Relaxed structures: F-43m CdS(110) on Pm-3m KMnF3(110)

2 cells of CdS(110) on 1 of KMnF3(110), with [001] along [1-10]; the film is strained by +0.2% and +0.2% in the plane and −0.2% along its normal. The learned potential PET-MAD placed the film on the substrate, for up to three pairs of terminations. DFT then relaxed up to 6 Å on each side of the interface, with the rest of the substrate held and the rest of the film rigid, and the same atoms of each slab alone.

The interface (22 Cd, 42 F, 14 K, 14 Mn and 22 S atoms), relaxed in r2SCAN+rVV10:
114
Lattice="5.8731 0 0 0 8.3057 0 0 0 56" pbc="T T F"
F 4.467 0.002 7.36
F 4.467 4.152 7.36
K 3.185 2.078 8.407
K 3.185 6.231 8.407
Mn 5.867 0.002 8.596
F 0.249 2.079 8.588
Mn 5.866 4.155 8.595
F 0.251 6.231 8.589
F 1.649 0 9.683
F 1.646 4.153 9.684
F 4.539 0.001 10.083
F 4.539 4.154 10.084
Mn 2.94 0.001 11.283
K 0.039 2.078 11.333
F 2.9 2.078 11.299
Mn 2.939 4.154 11.283
K 0.041 6.23 11.333
F 2.899 6.232 11.299
F 1.468 0 12.68
F 4.405 0 12.68
F 1.468 4.153 12.68
F 4.405 4.153 12.68
Mn 0 0 14.148
F 0 2.076 14.148
K 2.937 2.076 14.148
Mn 0 4.153 14.148
F 0 6.229 14.148
K 2.937 6.229 14.148
F 1.468 0 15.616
F 4.405 0 15.616
F 1.468 4.153 15.616
F 4.405 4.153 15.616
Mn 2.937 0 17.085
K 0 2.076 17.085
F 2.937 2.076 17.085
Mn 2.937 4.153 17.085
K 0 6.229 17.085
F 2.937 6.229 17.085
F 1.468 0 18.553
F 4.405 0 18.553
F 1.468 4.153 18.553
F 4.405 4.153 18.553
Mn 0 0 20.021
F 0 2.076 20.021
K 2.937 2.076 20.021
Mn 0 4.153 20.021
F 0 6.229 20.021
K 2.937 6.229 20.021
F 1.468 0 21.489
F 4.405 0 21.489
F 1.468 4.153 21.489
F 4.405 4.153 21.489
K 0.005 2.089 22.887
F 2.909 2.076 22.904
Mn 2.94 4.151 22.937
K 0.005 6.241 22.889
F 2.913 6.229 22.904
Mn 2.94 8.304 22.937
F 4.519 0.043 24.263
F 4.519 4.191 24.263
F 1.564 4.134 24.476
F 1.564 8.278 24.476
F 0.011 2.085 25.641
F 0.001 6.238 25.645
K 2.98 2.017 25.743
K 2.981 6.172 25.745
Mn 5.865 0.023 25.82
Mn 5.865 4.175 25.82
F 4.297 3.791 27.083
F 4.297 7.951 27.084
S 1.309 0.31 27.965
S 1.308 4.463 27.965
Cd 5.772 2.387 28.339
Cd 5.773 6.541 28.339
Cd 2.747 0.092 30.01
Cd 2.747 4.245 30.009
S 4.146 2.176 30.183
S 4.146 6.329 30.182
S 1.265 0.073 32.106
S 1.265 4.226 32.106
Cd 5.699 2.148 32.189
Cd 5.699 6.301 32.189
Cd 2.708 0.067 34.199
S 4.17 2.144 34.198
Cd 2.708 4.22 34.199
S 4.17 6.297 34.198
S 1.233 0.068 36.266
Cd 5.644 2.143 36.268
S 1.233 4.22 36.266
Cd 5.644 6.296 36.268
Cd 2.708 0.067 38.337
S 4.17 2.144 38.335
Cd 2.708 4.22 38.337
S 4.17 6.297 38.335
S 1.233 0.068 40.404
Cd 5.644 2.143 40.405
S 1.233 4.22 40.404
Cd 5.644 6.296 40.405
Cd 2.708 0.067 42.474
S 4.17 2.144 42.473
Cd 2.708 4.22 42.474
S 4.17 6.297 42.473
Cd 5.69 2.156 44.48
Cd 5.69 6.309 44.48
S 1.276 0.081 44.57
S 1.276 4.234 44.57
S 4.188 2.169 46.54
S 4.188 6.322 46.54
Cd 2.736 0.092 46.71
Cd 2.736 4.245 46.71
Cd 0.209 2.173 48.151
Cd 0.209 6.326 48.151
S 1.353 0.096 48.8
S 1.353 4.249 48.8

The strained slab of F-43m CdS(110) alone (22 Cd and 22 S atoms), relaxed in r2SCAN+rVV10:
44
Lattice="5.8731 0 0 0 8.3057 0 0 0 34.56" pbc="T T F"
S 1.343 0.076 6.816
S 1.343 4.229 6.816
Cd 0.199 2.153 7.464
Cd 0.198 6.306 7.464
Cd 2.726 0.073 8.906
Cd 2.726 4.226 8.906
S 4.178 2.149 9.075
S 4.178 6.302 9.075
S 1.266 0.061 11.047
S 1.266 4.214 11.047
Cd 5.68 2.136 11.134
Cd 5.68 6.289 11.134
Cd 2.697 0.047 13.143
S 4.159 2.124 13.142
Cd 2.697 4.2 13.143
S 4.159 6.277 13.142
S 1.223 0.048 15.211
Cd 5.634 2.123 15.212
S 1.223 4.2 15.211
Cd 5.634 6.276 15.212
Cd 2.697 0.047 17.281
S 4.159 2.124 17.279
Cd 2.697 4.2 17.281
S 4.159 6.277 17.279
S 1.223 0.048 19.348
Cd 5.634 2.123 19.349
S 1.223 4.2 19.348
Cd 5.634 6.276 19.349
Cd 2.697 0.047 21.418
S 4.159 2.124 21.417
Cd 2.697 4.2 21.418
S 4.159 6.277 21.417
Cd 5.679 2.136 23.424
Cd 5.679 6.289 23.424
S 1.266 0.061 23.514
S 1.266 4.214 23.514
S 4.178 2.149 25.484
S 4.178 6.302 25.484
Cd 2.726 0.072 25.654
Cd 2.726 4.225 25.654
Cd 0.198 2.153 27.096
Cd 0.198 6.306 27.096
S 1.343 0.076 27.744
S 1.343 4.229 27.744
